Relaxed structures: F-43m ZnSe(110) on Im-3 IrP3(110)

2 cells of ZnSe(110) on 1 of IrP3(110), with [1-12] along [1-1-1]; the film is strained by +0.5% and +0.5% in the plane and −0.2% along its normal. The learned potential PET-MAD placed the film on the substrate, for up to three pairs of terminations. DFT then relaxed up to 6 Å on each side of the interface, with the rest of the substrate held and the rest of the film rigid, and the same atoms of each slab alone.

The interface (16 Ir, 48 P, 20 Se and 20 Zn atoms), relaxed in r2SCAN+rVV10:
104
Lattice="6.9451 0 0 -2.315 6.5479 0 0 0 56" pbc="T T F"
Ir 3.526 0.059 7.136
P 2.428 1.898 7.675
P 4.025 3.401 7.749
P 0.107 4.897 8.068
P 5.781 2.177 8.944
P 4.697 0.246 8.952
P -1.263 5.834 9.605
Ir 1.156 1.664 9.662
P 1.376 3.976 9.741
Ir 3.528 4.891 9.703
P 3.256 1.212 10.559
P 4.554 3.036 10.611
P 0.049 4.879 11.299
P 0.033 1.418 11.728
P 3.316 6.042 11.73
Ir 3.473 0 12.54
Ir -1.157 3.274 12.54
P 1.318 0.499 13.328
P 4.599 5.139 13.328
P 4.599 1.659 13.76
P 0.031 3.523 14.549
P 1.318 5.344 14.549
P 3.312 2.569 15.337
P 5.949 0.705 15.412
Ir 1.157 1.637 15.375
Ir 3.473 4.911 15.375
P -1.318 4.478 16.201
P -0.031 6.298 16.201
P 4.661 1.615 16.989
P 0.997 2.775 17.422
P 2.346 4.683 17.422
Ir 3.473 0 18.21
Ir -1.157 3.274 18.21
P 2.284 1.865 18.999
P 3.633 3.773 18.999
P -0.031 4.933 19.431
P 4.661 0.249 20.219
P 5.949 2.07 20.219
Ir 1.157 1.637 21.045
Ir 3.473 4.911 21.045
P -1.318 5.843 21.008
P 1.318 3.979 21.083
P 3.312 1.204 21.872
P 4.599 3.025 21.872
P 0.031 4.889 22.66
P 0.031 1.409 23.092
P 3.312 6.049 23.092
Ir 5.787 3.265 23.878
Ir 1.152 6.545 23.872
P 1.324 0.501 24.709
P 4.602 5.138 24.687
P 4.572 1.672 25.103
P 1.339 5.299 25.817
P 0.042 3.459 25.869
P 3.295 2.601 26.704
Ir 3.445 4.952 26.719
P 5.92 0.761 26.771
Ir 1.155 1.658 26.774
P -1.322 4.467 27.49
P 0.178 6.138 27.577
P 4.584 1.63 28.31
P 1.923 4.929 28.669
P 0.786 2.896 28.802
Ir 5.571 3.364 29.39
Zn 1.441 1.737 30.726
Se -1.304 5.815 30.693
Zn 3.151 5.296 30.759
Se 3.645 2.889 31.027
Se 0.182 2.66 32.742
Zn -0.106 5.131 32.739
Se 2.188 6.071 32.83
Zn 4.814 1.936 32.94
Zn 1.217 1.863 34.802
Se 3.509 2.738 34.83
Zn 3.452 5.181 34.753
Se -1.171 5.957 34.783
Zn 4.656 1.879 36.779
Se 0.02 2.702 36.778
Zn 0.026 5.153 36.779
Se 2.335 5.976 36.778
Zn 1.184 1.879 38.771
Se 3.492 2.702 38.77
Zn 3.499 5.153 38.771
Se -1.138 5.976 38.77
Zn 4.656 1.879 40.763
Se 0.02 2.702 40.762
Zn 0.026 5.153 40.763
Se 2.335 5.976 40.762
Zn 1.184 1.879 42.754
Se 3.492 2.702 42.753
Zn 3.499 5.153 42.754
Se -1.138 5.976 42.753
Zn 4.666 1.876 44.718
Zn 0.036 5.15 44.718
Se 0.035 2.693 44.758
Se 2.35 5.967 44.758
Se 3.493 2.703 46.713
Se -1.137 5.977 46.713
Zn 1.178 1.886 46.805
Zn 3.493 5.16 46.805
Zn 4.996 1.637 48.239
Zn 0.366 4.911 48.239
Se 0.123 2.628 48.866
Se 2.438 5.902 48.866

The strained slab of F-43m ZnSe(110) alone (20 Se and 20 Zn atoms), relaxed in r2SCAN+rVV10:
40
Lattice="6.9451 0 0 -2.315 6.5479 0 0 0 32" pbc="T T F"
Se 3.61 2.593 6.9
Se -1.02 5.867 6.9
Zn 1.538 1.602 7.527
Zn 3.853 4.876 7.527
Zn 4.665 1.851 8.96
Zn 0.034 5.125 8.96
Se 0.034 2.668 9.054
Se 2.349 5.942 9.054
Zn 1.208 1.84 11.047
Se 3.522 2.658 11.009
Zn 3.523 5.114 11.047
Se -1.107 5.931 11.009
Zn 4.67 1.845 13.013
Se 0.034 2.667 13.012
Zn 0.04 5.119 13.013
Se 2.349 5.941 13.012
Zn 1.198 1.845 15.005
Se 3.506 2.667 15.004
Zn 3.513 5.119 15.005
Se -1.124 5.941 15.004
Zn 4.67 1.845 16.996
Se 0.034 2.667 16.996
Zn 0.04 5.119 16.996
Se 2.349 5.941 16.996
Zn 1.198 1.845 18.988
Se 3.506 2.667 18.987
Zn 3.513 5.119 18.988
Se -1.124 5.941 18.987
Zn 4.68 1.841 20.952
Se 0.049 2.658 20.992
Zn 0.05 5.115 20.952
Se 2.364 5.932 20.992
Se 3.506 2.668 22.947
Se -1.124 5.942 22.947
Zn 1.192 1.852 23.039
Zn 3.507 5.126 23.039
Zn 5.01 1.602 24.473
Zn 0.38 4.876 24.473
Se 0.137 2.594 25.1
Se 2.452 5.868 25.1
